Relaxed structures from a DFT study of SiHI adsorbed on Si-terminated tetragonal MoSi2(112)

They can include metastable forms and reference structures, such as a clean host or a free molecule. Learned potentials proposed many of the starting structures, and made any amorphous part.

A slab (HIMo24Si61), relaxed in rev-vdW-DF2 with the first 48 atoms held:
87
Lattice="12.8556 0 0 -3.222 9.6417 0 0 0 25" pbc="T T F"
Si 3.178 3.18 6
Si 9.606 3.18 6
Si -0.039 6.394 6
Si 6.389 6.394 6
Si 3.172 9.608 6
Si 9.6 9.608 6
Si 5.609 2.397 6.673
Si 12.036 2.397 6.673
Si 2.392 5.611 6.673
Si 8.82 5.611 6.673
Si -0.825 8.825 6.673
Si 5.603 8.825 6.673
Mo 1.581 1.583 7.321
Mo 8.009 1.583 7.321
Mo 4.793 4.797 7.321
Mo 11.22 4.797 7.321
Mo 1.576 8.011 7.321
Mo 8.004 8.011 7.321
Si 3.982 0.769 7.968
Si 10.41 0.769 7.968
Si 0.765 3.983 7.968
Si 7.193 3.983 7.968
Si 3.977 7.197 7.968
Si 10.404 7.197 7.968
Si 3.196 3.199 8.641
Si 9.624 3.199 8.641
Si -0.02 6.413 8.641
Si 6.407 6.413 8.641
Si 3.191 9.627 8.641
Si 9.619 9.627 8.641
Mo 5.597 2.385 9.289
Mo 12.024 2.385 9.289
Mo 2.38 5.599 9.289
Mo 8.808 5.599 9.289
Mo -0.836 8.813 9.289
Mo 5.591 8.813 9.289
Si 1.57 1.571 9.937
Si 7.997 1.571 9.937
Si 4.781 4.785 9.937
Si 11.209 4.785 9.937
Si 1.564 7.999 9.937
Si 7.992 7.999 9.937
Si 4 0.787 10.609
Si 10.428 0.787 10.609
Si 0.784 4.001 10.609
Si 7.212 4.001 10.609
Si 3.995 7.215 10.609
Si 10.423 7.215 10.609
Mo 3.187 3.187 11.265
Mo 9.615 3.196 11.264
Mo -0.027 6.404 11.277
Mo 6.402 6.4 11.266
Mo 3.182 9.614 11.263
Mo 9.612 9.613 11.258
Si 5.605 2.4 11.848
Si 5.609 8.828 11.85
Si 12.035 2.406 11.854
Si 2.388 5.614 11.854
Si 8.829 5.619 11.897
Si -0.841 8.839 11.855
Si 1.598 1.563 12.725
Si 8.019 1.562 12.728
Si 4.805 4.778 12.722
Si 11.213 4.784 12.736
Si 1.617 8.002 12.685
Si 8.02 7.985 12.742
Mo 4.039 0.822 13.176
Mo 10.454 0.808 13.164
Mo 0.808 4.015 13.175
Mo 7.219 4.012 13.159
Mo 4.023 7.238 13.175
Mo -2.389 7.256 13.21
Si 9.66 3.126 13.848
Si 9.642 9.572 13.847
Si 3.215 3.129 13.866
Si 0.005 6.315 13.872
Si 6.438 6.364 13.861
Si 3.223 9.571 13.865
Si -0.549 2.254 14.342
Si 5.863 2.287 14.325
Si 2.688 5.465 14.324
Si -0.44 8.643 14.299
Si 5.84 8.729 14.332
Si 8.954 5.365 14.456
Si 10.149 6.827 15.73
H -1.671 6.218 16.627
I 8.81 8.337 17.199

A slab (HIMo24Si61), relaxed in rev-vdW-DF2 with the first 48 atoms held:
87
Lattice="12.8556 0 0 -3.222 9.6417 0 0 0 25" pbc="T T F"
Si 3.178 3.18 6
Si 9.606 3.18 6
Si -0.039 6.394 6
Si 6.389 6.394 6
Si 3.172 9.608 6
Si 9.6 9.608 6
Si 5.609 2.397 6.673
Si 12.036 2.397 6.673
Si 2.392 5.611 6.673
Si 8.82 5.611 6.673
Si -0.825 8.825 6.673
Si 5.603 8.825 6.673
Mo 1.581 1.583 7.321
Mo 8.009 1.583 7.321
Mo 4.793 4.797 7.321
Mo 11.22 4.797 7.321
Mo 1.576 8.011 7.321
Mo 8.004 8.011 7.321
Si 3.982 0.769 7.968
Si 10.41 0.769 7.968
Si 0.765 3.983 7.968
Si 7.193 3.983 7.968
Si 3.977 7.197 7.968
Si 10.404 7.197 7.968
Si 3.196 3.199 8.641
Si 9.624 3.199 8.641
Si -0.02 6.413 8.641
Si 6.407 6.413 8.641
Si 3.191 9.627 8.641
Si 9.619 9.627 8.641
Mo 5.597 2.385 9.289
Mo 12.024 2.385 9.289
Mo 2.38 5.599 9.289
Mo 8.808 5.599 9.289
Mo -0.836 8.813 9.289
Mo 5.591 8.813 9.289
Si 1.57 1.571 9.937
Si 7.997 1.571 9.937
Si 4.781 4.785 9.937
Si 11.209 4.785 9.937
Si 1.564 7.999 9.937
Si 7.992 7.999 9.937
Si 4 0.787 10.609
Si 10.428 0.787 10.609
Si 0.784 4.001 10.609
Si 7.212 4.001 10.609
Si 3.995 7.215 10.609
Si 10.423 7.215 10.609
Mo 3.187 3.185 11.261
Mo 9.615 3.186 11.259
Mo -0.029 6.401 11.265
Mo 6.4 6.409 11.271
Mo 3.184 9.614 11.264
Mo 9.612 9.616 11.276
Si 12.018 2.414 11.848
Si 2.39 5.614 11.848
Si 5.612 2.401 11.85
Si 8.82 5.619 11.856
Si -0.828 8.826 11.853
Si 5.609 8.831 11.902
Si 1.626 1.568 12.678
Si 8.017 1.557 12.725
Si 4.8 4.771 12.728
Si 11.242 4.78 12.727
Si 1.586 7.991 12.725
Si 7.996 8.005 12.734
Mo 4.027 0.809 13.174
Mo 10.463 0.838 13.202
Mo 0.825 4.035 13.173
Mo 7.24 4.017 13.173
Mo -2.409 7.232 13.175
Mo 4.003 7.224 13.157
Si 9.654 3.147 13.84
Si 3.229 3.145 13.863
Si 0.002 6.347 13.866
Si 6.442 6.321 13.853
Si 9.624 9.515 13.889
Si 3.22 9.564 13.862
Si -0.398 2.194 14.278
Si 5.847 2.287 14.332
Si 2.643 5.507 14.326
Si 9.103 5.467 14.346
Si -0.547 8.689 14.324
Si 5.794 8.532 14.462
Si 9.876 0.612 15.677
H 8.869 1.422 16.431
I 11.682 0.121 17.351

A slab (HIMo24Si61), relaxed in rev-vdW-DF2 with the first 48 atoms held:
87
Lattice="12.8556 0 0 -3.222 9.6417 0 0 0 25" pbc="T T F"
Si 3.178 3.18 6
Si 9.606 3.18 6
Si -0.039 6.394 6
Si 6.389 6.394 6
Si 3.172 9.608 6
Si 9.6 9.608 6
Si 5.609 2.397 6.673
Si 12.036 2.397 6.673
Si 2.392 5.611 6.673
Si 8.82 5.611 6.673
Si -0.825 8.825 6.673
Si 5.603 8.825 6.673
Mo 1.581 1.583 7.321
Mo 8.009 1.583 7.321
Mo 4.793 4.797 7.321
Mo 11.22 4.797 7.321
Mo 1.576 8.011 7.321
Mo 8.004 8.011 7.321
Si 3.982 0.769 7.968
Si 10.41 0.769 7.968
Si 0.765 3.983 7.968
Si 7.193 3.983 7.968
Si 3.977 7.197 7.968
Si 10.404 7.197 7.968
Si 3.196 3.199 8.641
Si 9.624 3.199 8.641
Si -0.02 6.413 8.641
Si 6.407 6.413 8.641
Si 3.191 9.627 8.641
Si 9.619 9.627 8.641
Mo 5.597 2.385 9.289
Mo 12.024 2.385 9.289
Mo 2.38 5.599 9.289
Mo 8.808 5.599 9.289
Mo -0.836 8.813 9.289
Mo 5.591 8.813 9.289
Si 1.57 1.571 9.937
Si 7.997 1.571 9.937
Si 4.781 4.785 9.937
Si 11.209 4.785 9.937
Si 1.564 7.999 9.937
Si 7.992 7.999 9.937
Si 4 0.787 10.609
Si 10.428 0.787 10.609
Si 0.784 4.001 10.609
Si 7.212 4.001 10.609
Si 3.995 7.215 10.609
Si 10.423 7.215 10.609
Mo 3.188 3.187 11.259
Mo 9.614 3.185 11.261
Mo -0.028 6.409 11.271
Mo 6.398 6.401 11.265
Mo 3.184 9.616 11.276
Mo 9.612 9.615 11.264
Si 5.59 2.415 11.848
Si 8.818 5.614 11.848
Si 12.04 2.401 11.85
Si 2.392 5.619 11.857
Si -0.819 8.83 11.902
Si 5.599 8.825 11.853
Si 1.589 1.557 12.724
Si 8.053 1.568 12.678
Si 4.814 4.78 12.726
Si 11.228 4.771 12.728
Si 1.568 8.004 12.734
Si 8.014 7.991 12.725
Mo 4.035 0.838 13.201
Mo 10.454 0.809 13.174
Mo 0.813 4.016 13.173
Mo 7.253 4.035 13.173
Mo 4.019 7.232 13.175
Mo 10.431 7.225 13.158
Si 3.227 3.147 13.84
Si 9.657 3.145 13.863
Si 0.014 6.319 13.853
Si 6.43 6.346 13.866
Si 3.194 9.514 13.89
Si 9.648 9.563 13.862
Si 6.033 2.192 14.278
Si -0.579 2.285 14.332
Si 2.675 5.467 14.347
Si 9.071 5.506 14.327
Si 5.882 8.688 14.324
Si -0.63 8.53 14.462
Si 3.436 0.623 15.672
H 2.418 1.428 16.417
I 5.239 0.165 17.358

A slab (HIMo24Si61), relaxed in rev-vdW-DF2 with the first 48 atoms held:
87
Lattice="12.8556 0 0 -3.222 9.6417 0 0 0 25" pbc="T T F"
Si 3.178 3.18 6
Si 9.606 3.18 6
Si -0.039 6.394 6
Si 6.389 6.394 6
Si 3.172 9.608 6
Si 9.6 9.608 6
Si 5.609 2.397 6.673
Si 12.036 2.397 6.673
Si 2.392 5.611 6.673
Si 8.82 5.611 6.673
Si -0.825 8.825 6.673
Si 5.603 8.825 6.673
Mo 1.581 1.583 7.321
Mo 8.009 1.583 7.321
Mo 4.793 4.797 7.321
Mo 11.22 4.797 7.321
Mo 1.576 8.011 7.321
Mo 8.004 8.011 7.321
Si 3.982 0.769 7.968
Si 10.41 0.769 7.968
Si 0.765 3.983 7.968
Si 7.193 3.983 7.968
Si 3.977 7.197 7.968
Si 10.404 7.197 7.968
Si 3.196 3.199 8.641
Si 9.624 3.199 8.641
Si -0.02 6.413 8.641
Si 6.407 6.413 8.641
Si 3.191 9.627 8.641
Si 9.619 9.627 8.641
Mo 5.597 2.385 9.289
Mo 12.024 2.385 9.289
Mo 2.38 5.599 9.289
Mo 8.808 5.599 9.289
Mo -0.836 8.813 9.289
Mo 5.591 8.813 9.289
Si 1.57 1.571 9.937
Si 7.997 1.571 9.937
Si 4.781 4.785 9.937
Si 11.209 4.785 9.937
Si 1.564 7.999 9.937
Si 7.992 7.999 9.937
Si 4 0.787 10.609
Si 10.428 0.787 10.609
Si 0.784 4.001 10.609
Si 7.212 4.001 10.609
Si 3.995 7.215 10.609
Si 10.423 7.215 10.609
Mo 3.181 3.193 11.265
Mo 9.627 3.189 11.274
Mo -0.023 6.398 11.256
Mo 6.415 6.416 11.319
Mo 3.175 9.621 11.259
Mo 9.609 9.62 11.267
Si -0.82 8.828 11.843
Si 5.613 8.821 11.848
Si 5.605 2.398 11.858
Si 12.031 2.395 11.851
Si 2.393 5.608 11.852
Si 8.807 5.619 11.915
Si 1.58 1.572 12.71
Si 7.974 1.587 12.707
Si -1.603 4.794 12.661
Si 4.764 4.784 12.726
Si 1.563 8.007 12.72
Si 8.027 8.025 12.7
Mo 7.217 3.998 13.149
Mo -2.386 7.227 13.142
Mo 4.013 0.812 13.182
Mo 10.444 0.807 13.168
Mo 0.796 4.021 13.177
Mo 4.003 7.245 13.162
Si 6.342 0.01 13.856
Si 9.6 3.123 13.859
Si 3.158 3.21 13.867
Si -0.036 6.403 13.854
Si 6.283 6.374 13.892
Si 9.602 9.555 13.885
Si -0.623 2.296 14.326
Si 2.373 5.748 14.341
Si -0.785 8.86 14.317
Si 5.454 9.083 14.308
Si 5.558 2.586 14.352
Si 9.204 5.415 14.41
Si 7.579 6.22 15.85
H 6.841 5.285 16.758
I 8.03 8.271 17.224

A slab (HIMo24Si61), relaxed in rev-vdW-DF2 with the first 48 atoms held:
87
Lattice="12.8556 0 0 -3.222 9.6417 0 0 0 25" pbc="T T F"
Si 3.178 3.18 6
Si 9.606 3.18 6
Si -0.039 6.394 6
Si 6.389 6.394 6
Si 3.172 9.608 6
Si 9.6 9.608 6
Si 5.609 2.397 6.673
Si 12.036 2.397 6.673
Si 2.392 5.611 6.673
Si 8.82 5.611 6.673
Si -0.825 8.825 6.673
Si 5.603 8.825 6.673
Mo 1.581 1.583 7.321
Mo 8.009 1.583 7.321
Mo 4.793 4.797 7.321
Mo 11.22 4.797 7.321
Mo 1.576 8.011 7.321
Mo 8.004 8.011 7.321
Si 3.982 0.769 7.968
Si 10.41 0.769 7.968
Si 0.765 3.983 7.968
Si 7.193 3.983 7.968
Si 3.977 7.197 7.968
Si 10.404 7.197 7.968
Si 3.196 3.199 8.641
Si 9.624 3.199 8.641
Si -0.02 6.413 8.641
Si 6.407 6.413 8.641
Si 3.191 9.627 8.641
Si 9.619 9.627 8.641
Mo 5.597 2.385 9.289
Mo 12.024 2.385 9.289
Mo 2.38 5.599 9.289
Mo 8.808 5.599 9.289
Mo -0.836 8.813 9.289
Mo 5.591 8.813 9.289
Si 1.57 1.571 9.937
Si 7.997 1.571 9.937
Si 4.781 4.785 9.937
Si 11.209 4.785 9.937
Si 1.564 7.999 9.937
Si 7.992 7.999 9.937
Si 4 0.787 10.609
Si 10.428 0.787 10.609
Si 0.784 4.001 10.609
Si 7.212 4.001 10.609
Si 3.995 7.215 10.609
Si 10.423 7.215 10.609
Mo 3.189 3.195 11.271
Mo 9.615 3.187 11.265
Mo -0.027 6.401 11.264
Mo 6.4 6.402 11.276
Mo 3.182 9.614 11.259
Mo 9.609 9.612 11.261
Si 12.034 2.4 11.848
Si 5.585 8.842 11.848
Si 5.609 2.405 11.856
Si 2.398 5.616 11.902
Si 8.816 5.612 11.853
Si -0.821 8.829 11.85
Si 1.589 1.557 12.728
Si 8.03 1.567 12.726
Si 4.784 4.791 12.734
Si 11.231 4.777 12.725
Si 1.584 7.984 12.724
Si 8.048 7.996 12.678
Mo 4.029 0.803 13.173
Mo 10.469 0.821 13.173
Mo 0.792 4.011 13.158
Mo 7.235 4.018 13.175
Mo -2.407 7.237 13.174
Mo 4.03 7.266 13.202
Si 3.221 9.576 13.839
Si 3.231 3.106 13.853
Si 9.647 3.133 13.866
Si 0.009 6.35 13.862
Si 6.411 6.3 13.89
Si 9.652 9.572 13.863
Si -0.568 2.292 14.326
Si 5.892 2.253 14.347
Si 9.098 5.474 14.324
Si 6.027 8.621 14.278
Si -0.583 8.713 14.332
Si 2.586 5.317 14.463
Si 3.429 7.05 15.673
H 2.408 7.855 16.416
I 5.228 6.589 17.361
